Relaxed structures from a DFT study of interstitial H in amorphous In-Ga-Zn oxide (In:Ga:Zn = 4:1:1)

They can include metastable forms and reference structures, such as a clean host or a free molecule. Learned potentials proposed many of the starting structures, and made any amorphous part.

A periodic cell (Ga12HIn48O102Zn12, charge +1), relaxed in r2SCAN:
175
Lattice="13.2307 0 0 0 13.2307 0 0 0 13.2307" pbc="T T T"
O 11.004 4.692 0.238
Ga 2.684 9.981 0.207
In 7.967 0.276 0.259
O 0.879 9.748 0.303
O 6.077 12.583 0.318
Ga 10.888 2.917 0.41
In 7.351 8.747 0.365
In 9.44 6.027 0.591
O 3.564 1.658 0.664
Ga 12.819 8.346 0.844
In 4.579 5.937 0.911
In 13.021 11.411 0.947
O 1.066 13.139 1.021
In 7.109 3.712 1.137
O 11.622 9.799 1.142
O 8.789 10.107 1.102
O 11.422 12.807 1.347
O 11.212 7.127 1.371
In 2.09 3.262 1.493
Zn 5.175 11.516 1.599
O 3.532 10.457 1.771
In 12.718 1.174 1.945
O 0.375 5.076 1.929
O 8.415 7.49 1.908
H 2.163 13.214 2.018
O 3.254 4.799 2.13
O 3.592 7.375 2.128
O 6.229 9.849 2.056
Ga 4.562 1.081 2.248
O 6.253 2.07 2.212
O 10.968 2.422 2.192
O 8.71 4.591 2.191
In 10.13 8.782 2.273
Zn 1.923 6.351 2.401
O 0.499 7.757 2.416
O 8.321 13.009 2.401
O 6.022 5.225 2.486
O 2.929 13.131 2.695
O 0.899 2.32 2.932
In 7.799 10.927 2.865
In 4.58 8.921 2.964
O 0.514 10.921 3.149
In 10.324 12.545 3.074
O 5.516 12.858 3.146
In 12.139 6.252 3.154
O 3.7 2.32 3.332
Zn 2.449 11.302 3.324
In 7.617 6.336 3.413
In 10.085 3.633 3.645
O 9.775 10.517 3.628
In 4.813 3.997 3.69
O 12.07 0.267 3.913
In 7.236 1.137 3.88
O 11.457 8.243 3.887
In 0.156 9.044 4.043
O 10.415 5.577 4.187
O 5.929 7.918 4.339
O 3.743 10.245 4.413
In 2.372 1.168 4.455
O 8.663 2.514 4.648
Zn 0.194 3.559 4.572
O 0.199 5.532 4.71
O 8.644 7.909 4.856
O 6.978 10.846 4.852
O 6.055 2.774 5.008
In 13.077 12.018 4.952
O 9.556 13.047 4.969
In 5.153 11.953 5.063
O 1.817 12.442 5.144
O 3.977 5.141 5.167
O 7.529 5.362 5.223
Zn 4.772 6.771 5.214
O 1.579 8.031 5.199
O 11.587 3.016 5.278
In 10.386 9.247 5.422
O 1.37 2.486 5.612
In 11.074 1.012 5.746
O 12.357 10.17 5.669
O 6.744 0.169 5.803
O 3.978 0.364 5.81
Ga 7.636 3.61 5.805
In 7.139 8.966 5.828
In 9.363 6.218 6.05
Ga 0.954 6.489 6.085
In 2.957 9.331 6.2
In 8.328 12.113 6.308
In 5.368 1.695 6.703
O 10.691 7.628 6.73
O 8.904 10.113 6.689
O 3.943 7.617 6.752
O 4.511 10.905 6.827
O 12.334 12.835 6.783
O 9.381 4.304 6.949
Zn 3.686 4.807 7.004
O 1.681 5.072 7.141
In 2.74 12.378 7.118
O 1.688 10.506 7.331
In 11.237 3.485 7.434
O 10.17 1.626 7.528
O 6.966 3.417 7.548
Zn 12.882 10.735 7.544
In 1.676 2.824 7.604
O 3.86 2.942 7.55
O 0.399 7.21 7.735
O 6.432 8.749 7.832
O 8.184 6.332 8.079
O 1.941 0.785 8.192
O 12.873 2.432 8.179
In 11.765 7.746 8.423
O 8.913 12.297 8.35
O 12.099 5.176 8.506
Ga 8.21 4.511 8.559
In 4.765 7.335 8.613
Zn 9.559 10.407 8.573
In 12.988 0.447 8.681
O 5.426 1.069 8.709
O 11.486 9.849 8.682
O 4.389 5.331 8.766
Ga 0.763 5.534 8.758
In 5.115 10.588 8.776
Ga 9.74 0.638 9.005
Zn 5.431 3.435 8.997
Ga 7.635 7.808 8.98
O 0.223 11.769 9.198
O 3.433 11.926 9.195
Zn 6.924 0.147 9.489
Zn 1.964 10.71 9.456
O 1.517 3.82 9.552
In 3.487 0.938 9.684
O 8.875 8.926 9.656
O 4.111 8.985 9.714
O 9.677 4.074 9.795
O 11.271 0.447 10.023
O 8.347 1.285 10.01
O 6.336 11.645 10.022
O 6.991 4.164 10.1
Ga 11.166 5.104 10.143
O 1.729 6.352 10.121
O 10.97 6.963 10.234
O 6.348 7.213 10.199
O 0.83 9.448 10.302
O 4.177 2.959 10.546
In 3.145 4.813 10.533
In 12.368 10.63 10.6
O 1.613 1.077 10.993
Ga 9.872 8.229 11.076
O 12.44 4.408 11.231
In 0.537 2.809 11.254
In 8.438 2.975 11.281
In 1.48 7.908 11.403
O 4.361 0.41 11.529
In 6.446 5.549 11.643
In 4.906 8.19 11.605
O 10.838 9.659 11.601
O 4.265 6.07 11.728
In 5.265 11.711 11.826
In 11.12 0.31 12.158
O 12.46 11.951 12.183
O 5.968 9.798 12.34
In 4.979 2.258 12.37
O 8.848 7.58 12.42
O 3.177 11.421 12.394
O 9.377 12.395 12.503
O 3.091 8.43 12.574
In 2.428 0.135 12.657
O 9.684 1.923 12.692
O 7.046 2.016 12.709
O 8.145 4.699 12.653
O 0.05 7.2 12.698
O 1.559 3.916 12.761
O 12.413 1.953 12.995
Zn 10.148 10.716 13.05
In 13.024 5.204 13.148
O 5.421 4.179 13.16
O 6.09 7.107 13.199

A periodic cell (Ga12HIn48O102Zn12, charge +1), relaxed in HSE06:
175
Lattice="13.2307 0 0 0 13.2307 0 0 0 13.2307" pbc="T T T"
O 11 4.687 0.23
Ga 2.697 9.988 0.198
In 7.955 0.279 0.275
O 0.897 9.766 0.329
O 6.097 12.56 0.317
Ga 10.888 2.913 0.404
In 7.357 8.734 0.355
In 9.44 6.017 0.591
O 3.585 1.661 0.672
In 4.608 5.932 0.937
Ga 12.846 8.351 0.859
In 13.015 11.414 0.933
O 1.059 13.132 1.003
In 7.107 3.708 1.136
O 11.639 9.787 1.137
O 8.796 10.081 1.09
O 11.22 7.117 1.376
O 11.434 12.789 1.387
In 2.094 3.265 1.526
Zn 5.183 11.52 1.613
O 3.544 10.446 1.77
In 12.711 1.165 1.941
O 8.423 7.476 1.908
O 0.361 5.105 1.957
H 2.16 13.223 2.024
O 3.257 4.806 2.126
O 3.619 7.377 2.126
O 6.24 9.851 2.053
O 6.268 2.064 2.22
O 10.98 2.433 2.188
O 8.706 4.581 2.181
In 10.142 8.774 2.246
Ga 4.569 1.095 2.258
Zn 1.93 6.365 2.39
O 0.504 7.771 2.436
O 8.317 12.992 2.413
O 6.029 5.21 2.502
O 2.915 13.142 2.696
O 0.897 2.302 2.922
In 7.812 10.907 2.855
In 4.593 8.93 2.96
In 10.322 12.532 3.088
In 12.139 6.257 3.166
O 0.527 10.909 3.174
O 5.495 12.866 3.151
O 3.704 2.33 3.336
Zn 2.455 11.302 3.31
In 7.633 6.319 3.406
In 10.079 3.62 3.637
O 9.769 10.506 3.61
In 4.817 3.998 3.706
O 12.064 0.253 3.925
In 7.233 1.132 3.883
O 11.45 8.246 3.876
In 0.14 9.048 4.054
O 10.426 5.549 4.181
O 5.927 7.928 4.332
O 3.744 10.247 4.414
In 2.371 1.179 4.451
O 8.652 2.512 4.632
Zn 0.188 3.568 4.602
O 0.17 5.546 4.745
O 6.974 10.841 4.842
O 8.642 7.89 4.862
In 13.085 12.014 4.944
O 6.053 2.768 5.019
O 9.567 13.038 4.977
In 5.158 11.952 5.066
O 4.011 5.156 5.163
O 7.561 5.344 5.205
Zn 4.754 6.81 5.225
O 1.537 8.058 5.244
O 1.805 12.479 5.154
O 11.586 2.991 5.279
In 10.376 9.231 5.406
O 1.423 2.526 5.607
In 11.083 0.994 5.748
O 12.329 10.184 5.652
O 6.746 0.159 5.791
O 3.981 0.359 5.807
Ga 7.64 3.6 5.805
In 7.148 8.963 5.806
In 9.374 6.198 6.041
Ga 0.924 6.503 6.112
In 2.938 9.36 6.196
In 8.33 12.108 6.294
In 5.351 1.69 6.692
O 10.684 7.619 6.716
O 3.927 7.662 6.75
O 8.908 10.117 6.661
O 4.5 10.923 6.832
O 12.345 12.826 6.778
O 9.403 4.298 6.953
Zn 3.667 4.806 6.986
In 2.732 12.402 7.114
O 1.673 5.087 7.156
O 1.676 10.538 7.321
In 11.248 3.47 7.419
O 10.195 1.614 7.527
O 3.862 2.951 7.543
O 6.99 3.412 7.548
Zn 12.851 10.754 7.534
In 1.683 2.819 7.609
O 0.349 7.191 7.764
O 6.453 8.706 7.793
O 12.887 2.416 8.137
O 8.207 6.312 8.077
O 1.945 0.792 8.214
O 8.912 12.296 8.326
In 11.723 7.743 8.419
O 12.098 5.129 8.521
Ga 8.227 4.502 8.562
In 4.795 7.357 8.581
Zn 9.547 10.395 8.557
In 12.966 0.45 8.667
O 5.407 1.081 8.696
O 4.408 5.361 8.725
O 11.482 9.838 8.679
Ga 0.746 5.522 8.771
In 5.071 10.617 8.782
Ga 9.725 0.636 8.995
Zn 5.449 3.42 8.985
Ga 7.642 7.785 8.96
O 0.181 11.78 9.211
O 3.407 11.94 9.189
Zn 1.919 10.741 9.441
Zn 6.9 0.163 9.492
O 1.528 3.818 9.56
O 8.881 8.899 9.636
In 3.485 0.939 9.705
O 4.149 8.981 9.697
O 9.67 4.074 9.82
O 11.257 0.462 10.011
O 8.338 1.285 10.004
O 6.3 11.658 10.014
O 6.994 4.16 10.105
O 1.72 6.345 10.125
Ga 11.174 5.083 10.154
O 10.967 6.947 10.224
O 6.359 7.206 10.187
O 0.834 9.474 10.348
O 4.184 2.975 10.547
In 3.186 4.842 10.454
In 12.351 10.614 10.602
O 1.645 1.104 11.038
Ga 9.863 8.211 11.07
O 12.454 4.408 11.249
In 0.569 2.829 11.288
In 8.428 2.973 11.285
In 1.478 7.901 11.393
O 4.385 0.421 11.532
In 6.443 5.547 11.637
In 4.916 8.18 11.591
O 10.812 9.653 11.58
O 4.283 6.066 11.692
In 5.283 11.706 11.838
In 11.098 0.324 12.133
O 12.369 11.919 12.193
O 5.98 9.781 12.325
In 4.979 2.275 12.367
O 8.855 7.566 12.424
O 3.211 11.447 12.425
O 3.095 8.458 12.528
O 9.371 12.423 12.531
In 2.458 0.149 12.681
O 9.676 1.939 12.685
O 7.039 2.015 12.721
O 8.129 4.698 12.657
O 0.092 7.197 12.727
O 1.504 3.894 12.838
O 12.388 1.924 12.99
Zn 10.153 10.729 13.034
O 5.423 4.184 13.17
In 13.012 5.212 13.179
O 6.085 7.103 13.194

A periodic cell (Ga12In48O102Zn12), relaxed in r2SCAN:
174
Lattice="13.2307 0 0 0 13.2307 0 0 0 13.2307" pbc="T T T"
O 6.076 7.118 0.01
O 10.965 4.708 0.238
Ga 2.651 9.994 0.245
In 7.954 0.271 0.292
O 0.84 9.73 0.301
Ga 10.901 2.927 0.429
O 6.043 12.602 0.422
In 7.299 8.791 0.453
O 3.444 1.822 0.623
In 9.395 6.029 0.638
Ga 12.757 8.355 0.863
In 4.561 5.975 0.954
In 13.002 11.409 0.953
In 7.081 3.69 1.176
O 11.583 9.815 1.184
O 8.743 10.158 1.166
O 1.059 13.07 1.151
O 11.405 12.809 1.335
O 11.172 7.142 1.407
In 1.969 3.4 1.508
O 3.476 10.483 1.805
Zn 5.033 11.733 1.81
O 0.343 5.085 1.891
In 12.737 1.137 1.973
O 8.38 7.488 1.957
Ga 4.463 1.323 2.15
O 3.187 4.903 2.124
O 6.198 9.867 2.089
O 11.021 2.452 2.207
O 8.683 4.556 2.212
O 3.605 7.436 2.182
O 6.199 2.011 2.258
In 10.07 8.813 2.31
O 8.448 13.135 2.346
Zn 1.916 6.428 2.405
O 0.465 7.76 2.426
O 5.998 5.22 2.527
O 3.567 13.092 2.823
O 0.884 2.33 2.951
In 4.566 8.996 3.009
In 7.674 11.039 2.971
In 10.315 12.492 3.069
In 12.123 6.25 3.17
O 0.51 10.931 3.173
Zn 2.434 11.48 3.234
O 3.603 2.507 3.289
O 6.094 12.51 3.356
In 7.54 6.386 3.474
In 10.068 3.612 3.646
O 9.688 10.512 3.676
In 4.822 4.049 3.793
O 12.01 0.246 3.928
In 7.272 1.047 3.94
O 11.439 8.255 3.9
In 0.142 9.065 4.052
O 10.42 5.547 4.205
In 2.461 1.18 4.4
O 5.919 7.902 4.382
O 3.709 10.3 4.449
Zn 0.19 3.511 4.606
O 8.662 2.483 4.676
O 0.185 5.506 4.719
O 8.637 7.862 4.905
O 6.041 2.742 5.027
In 13.081 12.038 4.961
O 9.462 13.007 4.972
O 6.993 10.752 5.087
O 1.821 12.507 5.063
O 3.935 5.189 5.224
O 7.527 5.325 5.237
Zn 4.673 6.849 5.247
O 1.542 8.033 5.223
In 5.18 11.924 5.153
O 11.568 2.983 5.295
In 10.378 9.227 5.454
O 1.417 2.453 5.609
In 10.978 0.986 5.739
O 12.332 10.189 5.675
O 3.998 0.372 5.848
Ga 7.624 3.577 5.823
In 7.152 8.883 5.931
O 6.757 0.171 5.979
In 9.373 6.176 6.061
Ga 0.919 6.48 6.1
In 2.907 9.377 6.207
In 8.314 12.039 6.385
O 10.723 7.573 6.725
In 5.386 1.686 6.776
O 3.877 7.664 6.805
O 8.957 10.043 6.782
O 12.296 12.841 6.776
O 4.449 10.914 6.905
O 9.355 4.276 6.977
Zn 3.654 4.838 7.06
In 2.716 12.425 7.113
O 1.643 5.061 7.16
O 1.625 10.583 7.301
In 11.218 3.465 7.434
O 10.154 1.602 7.56
In 1.68 2.816 7.604
O 3.86 2.969 7.555
O 6.935 3.4 7.566
Zn 12.818 10.748 7.552
O 0.38 7.195 7.761
O 6.404 8.704 7.904
O 8.168 6.313 8.115
O 1.902 0.789 8.236
O 12.866 2.444 8.161
O 8.952 12.254 8.408
O 12.055 5.174 8.522
In 11.738 7.71 8.451
Ga 8.165 4.49 8.585
Zn 9.563 10.373 8.649
In 12.924 0.463 8.67
In 4.728 7.346 8.655
O 11.483 9.808 8.722
O 5.351 1.11 8.808
O 4.315 5.354 8.834
Ga 0.73 5.516 8.784
In 5.05 10.616 8.857
Ga 9.703 0.625 9.044
Zn 5.353 3.442 9.045
Ga 7.614 7.774 9.042
O 0.143 11.785 9.206
O 3.37 11.95 9.229
Zn 1.891 10.771 9.466
Zn 6.839 0.184 9.586
O 1.48 3.813 9.567
O 8.851 8.897 9.716
In 3.416 0.905 9.784
O 9.624 4.066 9.821
O 4.083 8.985 9.771
O 8.303 1.29 10.031
O 11.248 0.506 10.056
O 6.938 4.146 10.13
O 6.269 11.677 10.096
Ga 11.118 5.087 10.155
O 1.64 6.345 10.186
O 6.318 7.19 10.249
O 10.935 6.947 10.272
O 0.812 9.469 10.308
O 4.101 2.979 10.587
In 3.056 4.822 10.636
In 12.335 10.621 10.63
O 1.605 1.064 11.093
Ga 9.85 8.214 11.139
O 12.379 4.369 11.236
In 0.511 2.795 11.281
In 8.416 2.975 11.319
In 1.452 7.945 11.435
O 4.343 0.417 11.621
O 10.806 9.662 11.645
In 6.411 5.543 11.683
In 4.888 8.191 11.653
O 4.23 6.076 11.786
In 5.239 11.715 11.947
In 11.104 0.308 12.193
O 12.457 11.962 12.184
O 5.972 9.795 12.343
In 4.953 2.292 12.368
O 3.134 11.437 12.431
O 8.825 7.599 12.492
O 9.342 12.403 12.471
O 3.066 8.439 12.613
O 9.687 1.937 12.712
O 1.537 4.009 12.71
O 8.113 4.702 12.68
O 13.206 7.24 12.687
In 2.39 0.147 12.813
O 7.024 2.025 12.751
O 12.426 1.96 13.013
In 12.97 5.243 13.111
Zn 10.072 10.725 13.077
O 5.402 4.187 13.211

A periodic cell (Ga12HIn48O102Zn12, charge -1), relaxed in r2SCAN:
175
Lattice="13.2307 0 0 0 13.2307 0 0 0 13.2307" pbc="T T T"
O 6.059 7.105 0.034
O 10.999 4.657 0.118
Ga 2.572 9.966 0.164
In 8.057 0.326 0.313
O 0.772 9.72 0.317
Ga 10.966 2.873 0.383
In 7.269 8.765 0.435
O 6.386 12.344 0.351
O 3.503 2.118 0.611
In 9.443 5.995 0.611
H 0.624 2.171 0.774
Ga 12.729 8.351 0.852
In 4.582 5.887 0.991
In 12.9 11.389 0.961
In 7.169 3.677 1.143
O 11.487 9.778 1.122
O 8.695 10.112 1.153
O 1.1 12.925 1.277
In 1.831 3.404 1.388
O 11.152 7.101 1.403
O 11.469 12.932 1.401
O 3.748 12.957 1.584
O 3.381 10.377 1.743
Zn 5.132 11.602 1.653
O 0.389 5.114 1.792
O 8.36 7.428 1.933
Ga 4.536 1.302 2.012
O 6.156 9.847 2.09
In 12.931 1.14 2.233
O 6.269 2.017 2.168
O 11.244 2.522 2.184
O 8.781 4.493 2.166
O 3.217 4.716 2.172
O 3.609 7.292 2.259
In 10.016 8.776 2.307
Zn 1.903 6.352 2.418
O 0.437 7.728 2.407
O 8.454 13.096 2.437
O 6.03 5.15 2.54
Zn 2.278 11.823 2.613
In 7.636 11.09 2.908
In 4.488 8.973 2.968
In 12.126 6.235 3.143
O 0.395 10.87 3.099
In 10.385 12.47 3.131
O 0.988 2.481 3.273
O 5.886 12.608 3.323
O 3.859 2.132 3.49
In 7.485 6.404 3.493
In 10.099 3.542 3.634
O 9.646 10.504 3.643
In 4.777 3.962 3.733
In 7.17 1.074 3.915
O 11.395 8.225 3.877
O 12.131 0.165 4.01
In 0.092 9.059 4.02
O 10.502 5.459 4.226
O 1.952 12.728 4.277
O 5.891 7.843 4.357
O 3.853 10.252 4.458
O 8.655 2.436 4.635
In 2.367 1.428 4.667
Zn 0.14 3.58 4.742
O 0.232 5.55 4.688
O 8.622 7.836 4.878
O 6.052 2.734 5.046
O 6.95 10.776 5.013
In 0.181 11.966 4.977
In 5.078 11.905 5.142
O 9.615 12.94 5.068
O 3.928 5.131 5.182
O 7.609 5.279 5.214
Zn 4.582 6.836 5.209
O 1.526 8.07 5.193
O 11.566 2.941 5.422
In 10.362 9.26 5.418
O 12.286 10.214 5.641
In 11.156 0.893 5.792
Ga 7.649 3.539 5.817
O 6.7 0.152 5.933
O 1.117 2.389 5.943
In 7.123 8.886 5.863
O 3.872 0.308 5.994
In 9.419 6.126 6.037
Ga 0.928 6.534 6.089
In 2.904 9.428 6.122
In 8.27 12.029 6.312
O 1.517 10.926 6.619
O 10.693 7.597 6.688
O 8.901 10.032 6.738
In 5.37 1.655 6.794
O 3.805 7.678 6.774
O 12.558 12.844 6.789
O 9.387 4.214 6.997
Zn 3.634 4.838 7.033
O 4.406 10.892 6.99
O 1.642 5.123 7.139
In 2.784 12.38 7.417
O 3.86 2.964 7.512
Zn 12.89 10.807 7.516
O 10.316 1.473 7.631
O 6.949 3.365 7.566
In 11.243 3.379 7.575
O 0.365 7.277 7.742
In 1.708 2.826 7.805
O 6.371 8.671 7.854
O 8.195 6.282 8.097
O 1.968 0.814 8.396
O 12.077 5.183 8.43
In 11.718 7.805 8.39
O 8.781 12.232 8.37
Ga 8.194 4.461 8.571
In 4.662 7.329 8.633
Zn 9.504 10.375 8.603
In 12.981 0.382 8.748
O 12.831 2.418 8.738
O 11.481 9.915 8.651
O 5.377 1.059 8.824
O 4.333 5.336 8.795
Ga 0.748 5.602 8.765
In 5.111 10.538 8.896
Ga 9.725 0.47 9.044
Zn 5.359 3.537 9.021
Ga 7.586 7.739 8.991
O 0.413 11.741 9.194
O 3.463 11.936 9.396
Zn 6.912 0.146 9.534
O 1.541 3.928 9.548
O 8.804 8.897 9.657
O 9.688 4.039 9.8
O 4.086 8.953 9.785
In 3.495 0.934 9.925
O 11.219 13.177 9.987
O 8.398 1.242 10.054
O 6.99 4.143 10.123
Ga 11.129 5.158 10.083
O 1.763 6.458 10.073
O 6.335 11.639 10.091
O 10.903 7.008 10.17
O 6.311 7.183 10.23
O 0.823 9.592 10.446
Zn 2.042 11.063 10.36
In 12.291 10.737 10.547
O 4.139 3.01 10.56
In 2.986 4.827 10.79
In 0.438 2.815 11.089
O 12.517 4.613 11.072
Ga 9.82 8.244 11.086
O 1.731 1.134 11.239
In 8.455 2.952 11.323
In 1.364 7.937 11.4
O 10.755 9.726 11.531
In 6.469 5.57 11.671
In 4.826 8.137 11.662
O 4.427 0.409 11.762
O 4.268 6.052 11.802
In 5.312 11.714 11.93
In 11.116 0.247 12.16
O 2.98 11.377 12.217
O 12.544 11.967 12.186
In 4.989 2.38 12.35
O 12.187 2.028 12.432
O 5.876 9.752 12.354
O 1.595 4.183 12.477
O 8.839 7.602 12.463
O 9.401 12.374 12.504
O 8.174 4.709 12.637
O 13.09 7.279 12.625
O 2.987 8.375 12.603
O 7.019 2.023 12.692
O 9.577 1.898 12.894
In 2.518 0.227 13.007
In 12.981 5.271 13.012
Zn 10.015 10.65 13.05
O 5.51 4.242 13.191

A periodic cell (Ga12HIn48O102Zn12, charge -1), relaxed in HSE06:
175
Lattice="13.2307 0 0 0 13.2307 0 0 0 13.2307" pbc="T T T"
O 6.055 7.104 0.031
O 11.004 4.657 0.133
Ga 2.585 9.979 0.165
In 8.059 0.323 0.315
O 0.789 9.737 0.345
O 6.383 12.353 0.349
Ga 10.958 2.871 0.379
In 7.272 8.753 0.438
O 3.527 2.134 0.596
In 9.438 5.976 0.622
H 0.694 2.162 0.749
Ga 12.746 8.359 0.865
In 12.895 11.392 0.95
In 4.602 5.885 1.003
In 7.169 3.669 1.135
O 11.499 9.77 1.122
O 8.701 10.085 1.146
O 1.096 12.92 1.26
In 1.833 3.422 1.404
O 11.157 7.094 1.407
O 11.478 12.909 1.429
O 3.751 12.993 1.618
O 3.399 10.399 1.74
Zn 5.141 11.633 1.675
O 0.39 5.127 1.792
O 8.364 7.406 1.948
Ga 4.542 1.344 2.003
O 8.81 4.426 2.109
O 6.172 9.846 2.1
In 12.918 1.125 2.228
O 6.283 2.011 2.176
O 11.243 2.503 2.171
O 3.218 4.737 2.167
O 3.632 7.314 2.241
In 10.024 8.767 2.288
Zn 1.915 6.374 2.4
O 0.436 7.733 2.423
O 8.456 13.079 2.43
O 6.038 5.151 2.552
Zn 2.26 11.826 2.615
In 7.646 11.077 2.917
In 4.497 8.993 2.961
In 12.129 6.238 3.145
O 0.398 10.859 3.117
In 10.38 12.458 3.135
O 0.971 2.456 3.244
O 5.917 12.584 3.346
O 3.854 2.178 3.47
In 7.436 6.457 3.516
In 10.092 3.525 3.607
O 9.644 10.493 3.63
In 4.79 3.981 3.756
In 7.172 1.066 3.917
O 11.388 8.228 3.872
O 12.122 0.147 4.014
In 0.079 9.058 4.031
O 10.517 5.429 4.207
O 1.93 12.731 4.285
O 5.889 7.857 4.368
O 3.876 10.242 4.474
In 2.379 1.419 4.621
O 8.642 2.441 4.612
Zn 0.156 3.583 4.728
O 0.212 5.567 4.709
O 8.611 7.834 4.889
O 6.965 10.773 5.033
In 0.167 11.959 4.977
O 6.047 2.726 5.053
O 9.61 12.934 5.06
O 3.982 5.151 5.204
O 7.63 5.268 5.179
O 1.492 8.092 5.235
In 5.103 11.897 5.159
Zn 4.569 6.879 5.252
O 11.58 2.909 5.38
In 10.362 9.251 5.412
O 12.278 10.211 5.642
In 11.149 0.876 5.787
Ga 7.647 3.537 5.806
O 6.709 0.151 5.934
O 1.271 2.5 5.89
In 7.138 8.894 5.874
O 3.883 0.302 5.974
In 9.424 6.112 6.002
Ga 0.897 6.544 6.118
In 2.888 9.456 6.121
In 8.281 12.034 6.315
O 1.521 10.95 6.639
O 10.677 7.583 6.677
O 8.921 10.042 6.728
In 5.361 1.652 6.792
O 3.792 7.728 6.793
O 12.548 12.837 6.782
O 9.398 4.224 6.979
Zn 3.598 4.821 7.034
O 4.404 10.906 7.001
O 1.629 5.141 7.168
In 2.797 12.405 7.404
O 3.874 2.965 7.55
In 11.244 3.377 7.495
Zn 12.879 10.809 7.526
O 10.263 1.49 7.581
O 6.963 3.369 7.556
In 1.695 2.81 7.812
O 0.311 7.253 7.769
O 6.388 8.631 7.835
O 8.198 6.264 8.093
O 1.968 0.808 8.409
O 12.061 5.147 8.449
In 11.666 7.772 8.393
O 8.799 12.234 8.363
O 12.845 2.404 8.489
Ga 8.201 4.453 8.566
In 4.686 7.341 8.62
Zn 9.506 10.363 8.602
In 12.96 0.393 8.731
O 11.487 9.881 8.663
O 5.347 1.005 8.793
O 4.31 5.367 8.791
Ga 0.714 5.572 8.781
In 5.057 10.561 8.913
Ga 9.696 0.515 9.016
Zn 5.348 3.574 9.008
Ga 7.591 7.714 8.985
O 0.35 11.756 9.232
O 3.43 11.941 9.387
Zn 6.89 0.137 9.532
O 1.512 3.883 9.582
O 8.819 8.861 9.646
O 9.66 4.032 9.814
O 4.114 8.94 9.785
In 3.5 0.939 9.93
O 11.205 0.089 9.972
O 8.363 1.251 10.04
O 6.974 4.143 10.12
Ga 11.127 5.111 10.092
O 1.71 6.424 10.1
O 6.305 11.628 10.094
O 10.898 6.97 10.181
O 6.319 7.175 10.231
Zn 2.011 11.114 10.384
O 0.845 9.602 10.483
O 4.141 3.014 10.562
In 12.294 10.674 10.565
In 2.991 4.837 10.761
O 12.495 4.554 11.107
Ga 9.814 8.211 11.09
In 0.513 2.827 11.238
O 1.759 1.135 11.274
In 8.435 2.953 11.317
In 1.384 7.931 11.397
O 10.736 9.701 11.524
In 6.463 5.565 11.669
In 4.84 8.131 11.663
O 4.447 0.413 11.753
O 4.271 6.05 11.788
In 5.324 11.71 11.942
In 11.102 0.262 12.122
O 2.992 11.401 12.234
O 12.465 11.935 12.182
In 5 2.387 12.337
O 5.878 9.745 12.363
O 12.207 2.002 12.478
O 1.605 4.227 12.502
O 8.845 7.588 12.481
O 9.405 12.389 12.516
O 8.162 4.711 12.625
O 13.127 7.29 12.644
O 2.998 8.405 12.578
O 7.021 2.023 12.706
O 9.582 1.904 12.858
In 2.552 0.237 13.034
In 12.967 5.293 13.022
Zn 10.017 10.654 13.039
O 5.515 4.244 13.197
